Relaxed point defects in Sr3Sc2Cu2Te2O5 (I4/mmm)

Each is one defect in a periodic cell, named by the atoms that it adds and removes. Nearby atoms may have rearranged, and its site needn't be the most stable one. Unless it was free, the lattice is the bulk crystal's, which may come from another functional.

One interstitial Cu atom (Cu19O45Sc18Sr27Te18, charge +1), loosely relaxed in r2SCAN:
127
Lattice="12.4669 0 0 0 12.4669 0 6.2334 6.2334 14.0274" pbc="T T T"
Sr 10.407 2.07 0.014
O 4.16 4.164 0.012
O 8.289 4.166 0.002
O 12.447 4.172 -0.001
Sr 10.414 6.211 0.001
O 4.168 8.295 0.002
Sr 2.076 10.409 0.011
Sr 6.211 10.406 0.003
O 4.163 12.445 -0.001
Sc 8.283 8.283 1.914
Sc 12.505 8.277 1.912
Sc 8.276 12.506 1.911
Sc 12.512 12.511 1.911
Sc 4.16 4.16 1.981
Sc 8.303 4.163 1.974
Sc 12.477 4.163 1.973
Sc 4.162 8.303 1.974
O 12.523 10.395 2.034
Sc 4.162 12.477 1.973
O 10.395 12.524 2.035
O 10.395 8.279 2.071
O 8.279 10.396 2.071
O 4.162 2.082 2.203
O 2.081 4.162 2.204
O 6.233 4.159 2.223
O 10.389 4.165 2.197
O 4.16 6.234 2.222
O 4.164 10.389 2.198
O 8.308 2.092 2.263
O 12.475 2.096 2.258
O 8.31 6.233 2.276
O 12.472 6.229 2.273
O 2.091 8.308 2.259
O 6.233 8.311 2.273
O 2.095 12.475 2.261
O 6.229 12.473 2.274
Sr 10.411 10.41 3.341
Sr 2.088 2.09 3.714
Sr 6.231 2.085 3.718
Sr 10.393 2.098 3.685
Sr 2.083 6.233 3.717
Sr 6.232 6.233 3.715
Sr 10.394 6.233 3.691
Sr 2.096 10.393 3.685
Sr 6.232 10.394 3.689
Te 4.14 4.146 5.375
Te 8.304 4.163 5.406
Te 12.458 4.168 5.409
Te 4.165 8.311 5.405
Te 8.365 8.364 5.414
Te 12.444 8.368 5.394
Te 8.373 12.44 5.401
Te 4.17 12.462 5.408
Te 12.464 12.466 5.358
Cu 10.226 10.261 6.241
Cu 6.188 4.147 7.004
Cu 10.37 4.074 6.991
Cu 14.551 4.161 7.008
Cu 4.148 6.2 7.003
Cu 8.351 6.247 7.015
Cu 12.45 6.253 7.009
Cu 10.437 7.961 7.004
Cu 14.541 8.343 7.008
Cu 6.246 8.35 7.016
Cu 4.071 10.377 6.992
Cu 7.936 10.43 7.001
Cu 12.551 10.453 7.034
Cu 6.251 12.447 7.012
Cu 14.536 12.433 7.009
Cu 10.461 12.574 7.044
Cu 8.346 14.542 7.009
Cu 12.433 14.539 7.011
Cu 4.161 14.554 7.006
Te 6.229 6.231 8.617
Te 14.545 6.229 8.627
Te 6.23 14.544 8.624
Te 14.549 14.549 8.62
Te 10.39 6.136 8.685
Te 6.128 10.388 8.695
Te 10.376 10.37 8.742
Te 14.525 10.386 8.66
Te 10.387 14.537 8.668
Sr 8.302 8.302 10.321
Sr 12.451 8.305 10.317
Sr 16.604 8.289 10.337
Sr 8.305 12.453 10.318
Sr 12.452 12.453 10.315
Sr 16.602 12.482 10.328
Sr 8.289 16.604 10.337
Sr 12.483 16.603 10.329
Sr 16.618 16.618 10.292
O 12.451 6.219 11.749
O 6.217 12.451 11.748
O 8.315 6.219 11.754
O 6.219 8.316 11.755
O 10.378 8.303 11.846
O 14.532 8.315 11.76
O 8.304 10.38 11.843
O 12.458 10.381 11.837
O 16.612 10.385 11.822
O 10.379 12.458 11.837
O 14.533 12.453 11.756
O 8.315 14.534 11.762
O 12.453 14.534 11.757
O 10.384 16.611 11.821
O 16.617 6.205 11.935
O 16.617 14.568 11.91
O 6.203 16.617 11.933
O 14.567 16.618 11.912
Sc 6.262 14.503 12.05
Sc 14.506 14.506 12.049
Sc 10.385 6.222 12.05
Sc 6.263 6.263 12.054
Sc 14.503 6.262 12.051
Sc 6.222 10.385 12.05
Sc 10.384 10.384 12.075
Sc 14.54 10.385 12.056
Sc 10.385 14.539 12.056
Sr 16.601 16.6 13.747
O 6.429 6.427 14
O 14.344 6.395 14
Sr 8.342 8.339 14.012
Sr 12.452 8.347 14.017
Sr 8.346 12.447 14.02
Sr 12.449 12.446 14.012
O 6.386 14.342 13.999
O 14.382 14.383 14.001

One interstitial Sc atom (Cu18O45Sc19Sr27Te18, charge +3), relaxed in r2SCAN:
127
Lattice="12.4669 0 0 0 12.4669 0 6.2334 6.2334 14.0274" pbc="T T T"
O 8.222 3.938 0.012
Sr 6.113 6.088 0.013
O 3.909 8.262 0.008
O 8.459 12.207 0.011
O 8.897 8.896 0.223
Sc 10.147 10.179 1.702
Sc 12.424 4.108 1.937
Sc 4.096 12.428 1.94
Sc 12.413 12.426 1.871
Sc 4.102 4.112 1.96
Sc 8.298 4.091 1.962
Sc 12.465 8.243 1.959
Sc 4.083 8.301 1.958
Sc 8.244 12.472 1.978
O 12.371 2.004 2.145
O 8.29 6.214 2.084
O 12.345 6.206 2.146
Sc 8.205 8.21 2.05
O 6.206 8.304 2.067
O 12.214 10.331 2.147
O 1.989 12.386 2.147
O 6.203 12.353 2.118
O 4.104 2.034 2.167
O 2.028 4.109 2.173
O 6.197 4.114 2.202
O 10.349 4.09 2.192
O 4.109 6.206 2.191
O 4.082 10.357 2.204
O 8.282 2 2.25
O 1.993 8.289 2.259
O 10.327 12.208 2.282
O 10.341 8.415 2.589
O 8.384 10.345 2.596
Sr 2.016 2.027 3.674
Sr 6.165 2.038 3.706
Sr 10.352 1.999 3.712
Sr 6.135 6.142 3.716
Sr 2.028 6.174 3.706
Sr 10.354 6.174 3.743
Sr 1.993 10.357 3.705
Sr 6.162 10.362 3.749
Sr 10.292 10.328 4.577
Te 12.411 4.087 5.335
Te 4.079 12.415 5.333
Te 4.084 4.091 5.41
Te 8.285 4.084 5.356
Te 4.079 8.281 5.358
Te 12.467 12.468 5.426
Te 8.142 8.158 5.46
Te 12.462 8.205 5.493
Te 8.182 12.487 5.516
Cu 6.216 4.238 6.958
Cu 10.35 4.159 7.012
Cu 14.425 4.173 7.008
Cu 8.425 6.064 7.043
Cu 12.466 6.052 7.036
Cu 4.259 6.214 6.973
Cu 4.157 10.349 7.006
Cu 12.649 10.352 7.029
Cu 14.535 12.458 7.02
Cu 10.35 12.651 7.03
Cu 4.174 14.429 7.011
Cu 12.457 14.538 7.014
Cu 10.257 8.205 7.053
Cu 6.052 8.399 7.053
Cu 14.535 8.468 7.051
Cu 8.209 10.266 7.061
Cu 6.035 12.474 7.053
Cu 8.473 14.57 7.081
Te 10.434 10.427 8.524
Te 6.307 6.293 8.601
Te 14.565 6.292 8.568
Te 14.536 14.539 8.603
Te 6.291 14.569 8.58
Te 10.452 6.214 8.687
Te 6.21 10.435 8.681
Te 14.59 10.466 8.722
Te 10.481 14.587 8.727
Sr 16.625 16.63 9.937
Sr 8.379 8.373 10.238
Sr 12.512 8.345 10.288
Sr 16.624 8.336 10.252
Sr 8.359 12.498 10.269
Sr 16.628 12.54 10.33
Sr 8.35 16.625 10.255
Sr 12.55 16.633 10.343
Sr 12.538 12.531 10.414
O 16.659 6.259 11.655
O 6.277 8.348 11.742
O 16.661 14.643 11.68
O 6.292 16.649 11.684
O 14.655 16.651 11.675
O 8.349 6.286 11.752
O 10.45 8.337 11.808
O 14.57 8.315 11.824
O 8.345 10.441 11.801
O 12.498 10.436 11.825
O 6.228 12.486 11.842
O 10.446 12.494 11.839
O 8.331 14.55 11.791
O 12.503 6.218 11.903
Sc 6.31 6.31 11.899
O 16.635 10.403 11.881
O 10.407 16.634 11.87
Sc 10.407 6.26 12.021
Sc 14.565 6.263 12.047
Sc 6.268 10.403 12.008
Sc 10.406 10.402 12.013
Sc 6.283 14.542 12.012
Sc 14.57 10.412 12.097
O 14.62 12.554 12.111
Sc 10.419 14.568 12.093
O 12.559 14.623 12.117
Sc 14.65 14.646 12.27
Sr 16.813 16.781 13.074
O 18.641 6.232 13.91
Sr 16.679 8.437 13.907
Sr 8.421 12.437 13.944
Sr 16.812 12.402 13.935
Sr 8.422 16.656 13.912
Sr 8.275 8.261 13.984
Sr 12.415 8.436 13.963
O 18.65 10.323 13.99
O 10.446 10.429 14.003
O 18.509 14.573 14.006
Sr 12.403 16.795 13.965
O 10.29 18.645 13.997

One interstitial Sc atom (Cu18O45Sc19Sr27Te18, charge +2, atomic moments summing to 0.7 μB), loosely relaxed in r2SCAN:
127
Lattice="12.4669 0 0 0 12.4669 0 6.2334 6.2334 14.0274" pbc="T T T"
Sc 8.29 4.143 1.915
Sc 4.178 4.152 1.946
Sc 12.543 8.207 1.878
Sc 4.163 8.301 1.94
Sc 8.287 8.316 1.903
O 12.523 10.394 1.921
Sc 4.166 12.465 1.944
Sc 8.248 12.472 1.897
Sc 12.585 12.571 1.86
Sc 12.501 4.148 1.952
O 10.425 12.461 2.009
O 10.376 4.143 2.055
O 8.321 6.266 2.116
O 4.104 10.381 2.127
O 8.296 2.042 2.161
O 4.177 2.078 2.177
O 2.102 4.156 2.182
O 4.182 6.231 2.192
O 2.078 8.284 2.237
O 6.251 8.369 2.192
O 10.428 8.367 2.203
O 12.455 2.096 2.29
O 6.235 4.165 2.28
O 12.44 6.204 2.281
Sc 10.509 10.426 2.312
O 6.232 12.414 2.252
O 2.097 12.479 2.271
O 8.455 10.406 2.476
Sr 10.374 2.04 3.655
Sr 2.111 2.104 3.717
Sr 6.212 2.085 3.696
Sr 2.107 6.199 3.71
Sr 6.221 6.227 3.684
Sr 10.374 6.248 3.666
Sr 2.034 10.381 3.672
Sr 6.239 10.385 3.72
Sr 10.262 10.356 5.229
Te 12.443 4.135 5.345
Te 8.344 4.151 5.3
Te 4.125 8.334 5.324
Te 4.121 12.443 5.334
Te 4.178 4.157 5.456
Te 12.522 8.217 5.488
Te 12.5 12.513 5.464
Te 8.133 8.128 5.582
Te 8.161 12.611 5.568
Cu 6.351 4.156 7.008
Cu 10.387 4.155 6.974
Cu 14.497 4.164 6.985
Cu 4.159 6.331 6.997
Cu 10.365 7.931 7.031
Cu 4.088 10.393 6.974
Cu 7.85 10.384 6.998
Cu 12.744 10.357 7.03
Cu 4.164 14.454 7.007
Cu 8.353 5.998 7.133
Cu 12.38 6.082 7.068
Cu 5.995 8.366 7.118
Cu 14.645 8.392 7.065
Cu 6.004 12.387 7.106
Cu 14.618 12.386 7.053
Cu 10.361 12.772 7.061
Cu 12.387 14.631 7.053
Cu 8.376 14.752 7.109
Te 10.354 10.373 8.457
Te 6.214 6.224 8.637
Te 14.53 6.254 8.598
Te 6.235 14.538 8.624
Te 14.524 14.52 8.593
Te 14.598 10.389 8.744
Te 10.387 14.632 8.744
Te 10.38 6.114 8.751
Te 6.079 10.38 8.761
Sr 16.597 16.605 10.086
Sr 8.314 8.321 10.243
Sr 8.311 12.439 10.25
Sr 12.436 8.309 10.254
Sr 16.58 8.268 10.349
Sr 12.442 12.456 10.271
Sr 16.583 12.495 10.337
Sr 8.261 16.605 10.343
Sr 12.494 16.612 10.281
O 8.313 6.245 11.713
O 12.436 6.206 11.739
O 6.211 8.327 11.691
O 12.444 10.384 11.682
O 6.204 12.43 11.7
O 14.58 16.621 11.662
O 10.379 8.313 11.799
O 14.486 8.293 11.828
O 8.326 10.38 11.802
O 10.381 12.451 11.774
O 8.3 14.505 11.752
O 12.448 14.566 11.8
O 16.612 14.562 11.796
O 16.614 6.23 11.893
O 14.505 12.467 11.858
O 6.211 16.615 11.926
O 10.351 16.609 11.907
Sc 10.378 6.23 12.015
Sc 14.482 6.241 12.018
Sc 6.279 6.273 12.024
Sc 6.254 10.376 12.009
Sc 10.405 10.385 12.011
O 16.594 10.376 11.98
Sc 6.258 14.484 12.024
Sc 10.376 14.523 12.025
Sc 14.498 14.52 12.024
Sc 14.507 10.374 12.055
Sr 16.514 16.596 13.318
Sr 8.439 8.325 13.917
Sr 8.403 12.463 13.935
Sr 12.432 16.594 13.898
O 10.312 6.265 13.998
O 6.437 6.61 13.964
Sr 16.818 8.348 13.968
Sr 12.472 8.352 13.954
O 6.265 10.382 13.999
O 10.502 10.403 13.991
O 14.237 10.365 14.003
Sr 12.456 12.343 13.985
Sr 16.792 12.33 13.96
O 6.303 14.173 13.973
O 10.288 14.49 14
O 14.487 14.817 13.986
Sr 8.477 16.618 14
O 14.323 18.496 13.982

O in place of one Sr atom (Cu18O46Sc18Sr26Te18, charge -2), loosely relaxed in r2SCAN:
126
Lattice="12.4669 0 0 0 12.4669 0 6.2334 6.2334 14.0274" pbc="T T T"
O 4.173 0.035 0.003
Sr 6.244 2.186 0.014
O 3.953 3.74 0.013
Sr 10.296 6.276 0.016
Sr 2.196 6.376 0.001
O 12.063 8.288 0.031
O 4.16 8.559 0.033
Sr 10.382 10.429 0.026
Sc 4.114 4.087 1.926
Sc 8.352 4.097 1.924
Sc 4.17 8.322 1.946
Sc 8.346 8.332 1.931
Sc 8.313 12.458 1.948
Sc 12.45 4.12 1.958
O 8.347 6.215 2.049
Sc 12.398 8.302 1.962
Sc 4.162 12.472 1.972
Sc 12.45 12.457 1.954
O 6.227 4.089 2.055
O 4.107 6.206 2.073
O 2.042 8.29 2.099
O 12.441 6.21 2.224
O 6.257 8.325 2.162
O 8.325 10.388 2.245
O 12.419 10.375 2.215
O 2.066 12.448 2.194
O 6.235 12.451 2.221
O 8.299 2.045 2.299
O 12.461 2.052 2.297
O 2.053 4.122 2.292
O 10.399 4.131 2.311
O 4.136 10.395 2.26
O 10.383 12.443 2.256
O 4.152 2.043 2.357
O 10.365 8.292 2.41
Sr 6.229 6.201 3.499
Sr 2.068 2.046 3.706
Sr 6.225 2.048 3.713
Sr 10.372 2.048 3.722
Sr 2.049 6.215 3.657
Sr 10.37 6.21 3.724
Sr 2.049 10.365 3.652
Sr 6.229 10.375 3.684
Sr 10.361 10.378 3.747
Te 8.2 4.196 5.289
Te 4.139 8.257 5.331
Te 4.149 4.156 5.362
Te 8.268 8.273 5.424
Te 12.466 8.296 5.433
Te 4.117 12.419 5.423
Te 8.237 12.413 5.365
Te 12.449 12.401 5.387
Te 12.426 4.149 5.454
Cu 13.095 14.496 6.722
Cu 10.293 12.31 6.936
Cu 8.477 14.569 6.883
Cu 6.165 4.159 7.015
Cu 10.2 4.289 6.962
Cu 4.23 6.228 7.019
Cu 8.352 6.172 7.008
Cu 12.487 6.234 7.045
Cu 6.154 8.271 7.02
Cu 14.515 12.385 7.042
Cu 6.163 12.459 7.012
Cu 4.341 14.542 7.033
Cu 14.609 4.111 7.058
Cu 10.346 8.434 7.068
Cu 14.582 8.384 7.067
Cu 4.136 10.262 7.056
Cu 8.482 10.356 7.069
Cu 12.5 10.363 7.053
Te 10.702 14.542 8.151
Te 6.296 6.201 8.642
Te 14.579 6.223 8.612
Te 6.294 10.387 8.598
Te 6.457 14.529 8.591
Te 10.408 6.248 8.651
Te 14.538 10.421 8.709
Te 10.5 10.485 8.745
Te 14.695 14.476 8.678
O 9.932 14.489 10.011
Sr 8.343 8.314 10.283
Sr 12.513 8.323 10.336
Sr 16.664 8.299 10.259
Sr 16.68 12.428 10.325
Sr 12.482 16.552 10.347
Sr 16.678 16.615 10.279
Sr 8.408 12.514 10.422
Sr 8.413 16.526 10.381
O 16.65 14.533 11.613
O 10.416 8.29 11.673
O 14.6 8.283 11.712
O 16.673 10.34 11.726
O 14.586 16.62 11.725
O 8.342 6.212 11.85
O 12.505 6.209 11.778
O 16.659 6.228 11.757
O 6.275 8.287 11.754
O 8.328 10.353 11.752
O 6.265 12.456 11.836
O 6.256 16.606 11.815
O 10.43 16.65 11.898
Sc 6.26 6.213 12.042
Sc 14.581 6.221 12.024
Sc 10.449 14.5 12.047
Sc 10.43 6.258 12.054
Sc 10.402 10.348 12.112
Sc 6.264 10.37 12.054
Sc 14.588 10.366 12.073
Sc 6.195 14.543 12.128
Sc 14.608 14.534 12.053
O 12.525 14.634 12.134
O 12.496 10.259 12.221
O 14.705 12.445 12.212
O 8.271 14.56 12.198
O 10.303 12.426 12.318
Sr 12.521 12.466 13.619
Sr 16.654 8.277 13.905
Sr 8.526 16.59 13.944
O 14.66 6.243 14.003
O 18.617 6.328 14.014
Sr 8.244 8.289 13.984
O 14.801 10.092 14.023
O 18.692 10.189 14.022
O 14.857 14.733 14.02
Sr 12.408 16.534 13.955

O in place of one Sr atom (Cu18O46Sc18Sr26Te18, charge -4), loosely relaxed in r2SCAN:
126
Lattice="12.4669 0 0 0 12.4669 0 6.2334 6.2334 14.0274" pbc="T T T"
O 4.143 0.009 0.011
Sr 10.353 2.076 0.044
O 4.27 3.47 0.038
O 8.674 4.06 0.002
O 12.199 4.257 0.007
Sr 1.637 6.225 0.035
Sr 10.25 6.234 0.042
O 12.209 8.212 0.009
O 8.659 8.417 0.005
O 4.262 8.954 0.048
Sr 10.36 10.385 0.06
Sc 4.209 4.245 1.825
Sc 8.299 4.175 1.932
Sc 4.206 8.248 1.862
Sc 8.299 8.303 1.939
Sc 12.438 12.469 1.944
Sc 12.402 4.144 1.972
Sc 12.407 8.331 1.975
Sc 4.145 12.472 1.995
Sc 8.325 12.467 1.953
O 2.062 4.184 2.05
O 2.059 8.302 2.073
O 6.241 12.477 2.133
O 8.333 2.076 2.202
O 12.412 2.084 2.213
O 8.417 6.24 2.224
O 12.434 6.238 2.225
O 8.336 10.399 2.221
O 12.412 10.391 2.22
O 2.046 12.475 2.168
O 6.249 4.113 2.264
O 6.251 8.368 2.275
O 10.378 12.473 2.344
O 4.132 2.066 2.381
O 10.374 4.151 2.373
O 10.375 8.329 2.368
O 4.13 10.413 2.381
O 4.143 6.244 2.48
Sr 2.07 2.123 3.62
Sr 6.252 6.238 3.598
Sr 2.063 10.371 3.63
Sr 6.207 2.098 3.659
Sr 10.349 2.089 3.74
Sr 2.076 6.239 3.658
Sr 10.374 6.245 3.746
Sr 6.213 10.392 3.662
Sr 10.351 10.393 3.745
Te 12.442 12.482 5.34
Te 4.135 4.169 5.441
Te 8.263 4.193 5.37
Te 12.468 4.193 5.364
Te 4.128 8.31 5.414
Te 8.255 8.305 5.384
Te 12.469 8.302 5.364
Te 4.089 12.478 5.405
Te 8.231 12.489 5.367
Cu 12.591 10.406 6.939
Cu 6.236 4.173 7.027
Cu 10.33 4.163 6.977
Cu 14.501 4.174 7.005
Cu 8.359 6.258 7.017
Cu 12.516 6.251 7.016
Cu 6.189 8.273 7.03
Cu 10.333 8.261 6.985
Cu 14.517 8.258 7.008
Cu 4.266 10.393 6.978
Cu 8.37 10.403 6.963
Cu 6.162 12.45 7.031
Cu 10.308 12.443 6.956
Cu 14.436 12.443 7.023
Cu 4.263 14.545 7.001
Cu 8.375 14.594 6.974
Cu 12.579 14.581 6.961
Cu 4.207 6.253 7.07
Te 10.46 10.352 8.52
Te 10.455 14.542 8.53
Te 10.425 6.21 8.628
Te 6.311 10.366 8.633
Te 14.607 10.359 8.603
Te 14.604 14.547 8.603
Te 6.318 14.551 8.635
Te 6.311 6.219 8.684
Te 14.545 6.221 8.677
Sr 16.641 8.305 10.3
Sr 8.306 12.446 10.279
Sr 12.613 12.451 10.283
Sr 16.665 12.464 10.289
Sr 16.639 16.61 10.293
Sr 8.412 8.391 10.4
Sr 12.431 8.378 10.376
Sr 8.423 16.532 10.409
Sr 12.42 16.536 10.375
O 10.465 12.445 11.088
O 16.644 10.355 11.64
O 16.647 6.22 11.656
O 10.404 8.26 11.725
O 16.645 14.572 11.651
O 6.274 8.32 11.822
O 14.56 8.309 11.815
O 12.504 10.389 11.828
O 6.225 12.463 11.781
O 14.706 12.464 11.767
O 12.494 14.525 11.843
O 6.287 16.601 11.819
O 14.546 16.611 11.8
O 10.407 16.685 11.752
O 8.306 6.236 11.907
O 12.51 6.235 11.946
Sc 10.408 6.24 12.035
Sc 14.593 6.226 12.042
O 8.339 10.454 12.018
O 8.352 14.45 12.029
Sc 6.232 6.229 12.07
Sc 6.195 10.385 12.074
Sc 14.562 10.418 12.099
Sc 6.2 14.538 12.076
Sc 14.558 14.507 12.1
Sc 10.464 10.814 12.363
Sc 10.467 14.043 12.39
O 10.181 12.425 13.635
Sr 8.539 8.333 13.918
Sr 12.401 8.265 13.915
Sr 8.546 16.58 13.892
Sr 12.393 16.632 13.875
O 14.796 6.227 14.015
O 18.425 6.231 14.02

O in place of one Sr atom (Cu18O46Sc18Sr26Te18, charge -3, atomic moments summing to 0.7 μB), relaxed in r2SCAN:
126
Lattice="12.4669 0 0 0 12.4669 0 6.2334 6.2334 14.0274" pbc="T T T"
O 4.227 0.149 0.017
Sr 6.237 2.166 0.002
O 3.99 3.674 0.019
Sr 10.281 6.261 0.016
Sr 2.193 6.363 0.03
O 11.928 8.304 0.04
Sr 10.36 10.434 0.011
O 4.245 8.553 0.083
Sc 4.129 4.077 1.925
Sc 8.357 4.093 1.92
Sc 12.454 4.121 1.95
Sc 8.346 8.335 1.943
Sc 12.377 8.311 1.945
Sc 8.318 12.467 1.95
Sc 12.45 12.46 1.946
O 8.356 6.214 2.039
Sc 4.191 8.321 1.975
Sc 4.176 12.491 1.981
O 6.239 4.084 2.058
O 4.119 6.201 2.083
O 2.04 8.302 2.074
O 2.075 12.459 2.148
O 2.064 4.129 2.246
O 12.445 6.22 2.171
O 6.272 8.332 2.225
O 8.329 10.396 2.241
O 12.421 10.377 2.191
O 6.246 12.465 2.243
O 8.312 2.049 2.309
O 12.467 2.055 2.287
O 10.404 4.135 2.305
O 4.147 10.41 2.256
O 10.384 12.451 2.253
O 4.162 2.052 2.405
O 10.359 8.297 2.444
Sr 6.239 6.196 3.501
Sr 2.054 6.226 3.63
Sr 2.056 10.37 3.63
Sr 2.071 2.057 3.704
Sr 6.24 2.052 3.728
Sr 10.388 2.056 3.743
Sr 10.381 6.212 3.72
Sr 6.24 10.392 3.694
Sr 10.359 10.39 3.745
Te 8.227 4.205 5.267
Te 12.488 4.204 5.349
Te 4.135 8.274 5.335
Te 12.475 12.395 5.298
Te 4.164 4.171 5.36
Te 8.269 8.282 5.43
Te 12.473 8.31 5.44
Te 4.119 12.424 5.416
Te 8.248 12.427 5.379
Cu 12.993 14.513 6.68
Cu 10.266 4.279 6.88
Cu 10.336 12.299 6.906
Cu 8.522 14.606 6.918
Cu 14.586 4.096 7.013
Cu 6.218 4.152 6.989
Cu 4.236 6.241 7.02
Cu 8.361 6.166 7.01
Cu 12.476 6.216 7.022
Cu 6.154 8.258 7.02
Cu 12.519 10.438 7.03
Cu 14.48 12.405 7.004
Cu 6.161 12.452 7.017
Cu 4.355 14.546 7.028
Cu 10.344 8.409 7.076
Cu 14.574 8.381 7.082
Cu 4.121 10.296 7.061
Cu 8.485 10.369 7.072
Te 10.78 14.538 8.096
Te 6.298 6.188 8.642
Te 10.411 6.211 8.645
Te 14.568 6.202 8.597
Te 6.292 10.375 8.594
Te 6.455 14.529 8.59
Te 14.674 14.481 8.627
Te 14.534 10.434 8.703
Te 10.507 10.472 8.73
O 9.749 14.504 10.215
Sr 8.345 8.304 10.282
Sr 12.51 8.315 10.319
Sr 16.658 8.291 10.255
Sr 16.683 12.437 10.322
Sr 12.441 16.504 10.349
Sr 16.668 16.596 10.272
Sr 8.422 12.505 10.408
Sr 8.42 16.511 10.408
O 10.421 8.287 11.638
O 16.632 14.527 11.6
O 16.649 6.215 11.748
O 6.26 8.278 11.736
O 14.598 8.277 11.693
O 16.669 10.339 11.708
O 14.575 16.612 11.727
O 12.5 6.211 11.76
O 8.327 10.326 11.768
O 6.262 12.454 11.844
O 6.238 16.598 11.81
O 8.341 6.23 11.885
Sc 6.254 6.202 12.04
Sc 14.569 6.214 12.015
Sc 6.261 10.364 12.046
O 10.428 16.665 11.994
Sc 10.435 6.265 12.073
Sc 10.403 10.334 12.123
Sc 14.584 10.357 12.07
Sc 10.421 14.481 12.076
Sc 14.597 14.525 12.051
O 12.521 14.612 12.116
O 12.498 10.255 12.216
O 14.699 12.436 12.213
Sc 6.185 14.539 12.167
O 10.294 12.397 12.372
O 8.225 14.566 12.436
Sr 12.512 12.469 13.623
Sr 16.664 8.273 13.908
Sr 12.415 16.507 13.923
O 14.644 6.253 13.999
O 18.583 6.339 14.006
Sr 8.25 8.265 13.975
O 14.811 10.08 14.019
O 18.662 10.17 14.012
O 14.821 14.735 14.024
Sr 8.559 16.554 13.992

O in place of one Cu atom (Cu17O46Sc18Sr27Te18, charge -1), relaxed in r2SCAN:
126
Lattice="12.4669 0 0 0 12.4669 0 6.2334 6.2334 14.0274" pbc="T T T"
O 12.407 0.223 0.001
O 0.11 3.895 0.016
O 8.238 4.378 0.02
Sr 2.082 6.24 0.029
O 8.316 8.256 0.031
O 0.159 8.487 0.023
O 8.059 12.41 0.013
Sr 10.236 6.254 0.099
Sr 10.476 2.086 0.157
Sr 10.382 10.287 0.191
Sc 4.158 4.199 1.926
Sc 4.149 8.278 1.938
Sc 4.179 12.477 1.892
Sc 12.466 4.143 1.98
Sc 8.288 4.175 1.982
Sc 8.293 8.316 2.011
Sc 12.471 8.324 1.978
O 2.099 12.494 2.003
Sc 8.259 12.464 1.979
Sc 12.477 12.483 1.954
O 4.162 2.106 2.11
O 8.27 2.091 2.132
O 10.382 4.16 2.108
O 12.454 6.233 2.098
O 10.396 8.31 2.106
O 4.138 10.381 2.102
O 10.354 12.486 2.129
O 2.082 4.182 2.206
O 6.218 4.195 2.242
O 2.076 8.292 2.244
O 6.213 8.301 2.202
O 8.32 10.392 2.234
O 12.419 10.423 2.233
O 12.432 2.066 2.332
O 4.132 6.244 2.312
O 8.338 6.249 2.295
O 6.205 12.473 2.342
Sr 2.094 2.131 3.638
Sr 2.078 10.359 3.6
Sr 6.174 2.115 3.685
Sr 2.054 6.219 3.735
Sr 6.208 6.239 3.728
Sr 10.414 6.217 3.714
Sr 6.176 10.379 3.678
Sr 10.351 2.001 3.819
Sr 10.387 10.543 3.86
O 10.927 12.55 5.276
Te 4.153 4.146 5.428
Te 12.454 4.073 5.394
Te 8.298 4.174 5.365
Te 4.135 8.341 5.41
Te 8.283 8.323 5.352
Te 12.442 8.291 5.397
Te 3.94 12.465 5.358
Te 7.938 12.499 5.456
Te 12.928 12.46 5.495
Cu 6.25 4.171 7.023
Cu 10.361 4.168 7.008
Cu 14.525 4.176 7.018
Cu 12.541 6.13 6.99
Cu 4.176 6.247 7.019
Cu 8.363 6.248 7
Cu 10.311 8.273 6.983
Cu 14.522 8.35 7.009
Cu 6.226 8.354 7.004
Cu 4.215 10.431 7.044
Cu 8.359 10.364 7.005
Cu 12.761 10.376 7
Cu 8.347 14.63 7.049
Cu 5.883 12.491 7.094
Cu 9.901 12.556 7.1
Cu 4.116 14.527 7.055
Cu 14.801 12.508 7.404
Te 10.526 10.431 8.479
Te 10.42 6.247 8.635
Te 6.272 6.26 8.627
Te 14.586 6.273 8.65
Te 10.469 14.573 8.606
Te 6.272 10.414 8.657
Te 6.227 14.567 8.653
Te 14.56 14.646 8.732
Te 14.665 10.338 8.761
Sr 8.364 8.342 10.305
Sr 12.492 8.343 10.315
Sr 8.339 12.502 10.274
Sr 12.512 12.495 10.258
Sr 8.347 16.628 10.304
Sr 12.483 16.627 10.292
Sr 16.662 8.314 10.392
Sr 16.667 12.505 10.404
Sr 16.647 16.635 10.387
O 12.494 6.248 11.674
O 6.296 8.318 11.721
O 10.418 12.486 11.668
O 16.621 6.256 11.84
O 10.433 8.348 11.833
O 8.342 10.411 11.759
O 12.487 10.437 11.792
O 14.575 12.491 11.797
O 8.326 14.579 11.785
O 6.289 16.66 11.817
O 8.352 6.267 11.933
O 14.526 8.332 11.94
O 16.649 10.401 11.898
O 6.285 12.476 11.934
O 12.478 14.551 11.877
O 16.657 14.57 11.944
O 10.412 16.629 11.873
O 14.531 16.632 11.861
Sc 10.439 6.256 12.039
Sc 10.409 10.438 12.038
Sc 10.4 14.523 12.014
Sc 14.548 6.239 12.081
Sc 6.242 6.254 12.071
Sc 6.266 10.383 12.09
Sc 14.557 10.414 12.088
Sc 6.263 14.568 12.097
Sc 14.56 14.56 12.075
Sr 12.488 12.449 13.949
Sr 8.372 16.501 13.922
Sr 12.484 16.659 13.936
O 10.716 6.253 13.985
Sr 8.224 8.247 13.981
Sr 12.518 8.228 13.99
O 10.403 10.65 13.998
O 10.269 14.409 13.998
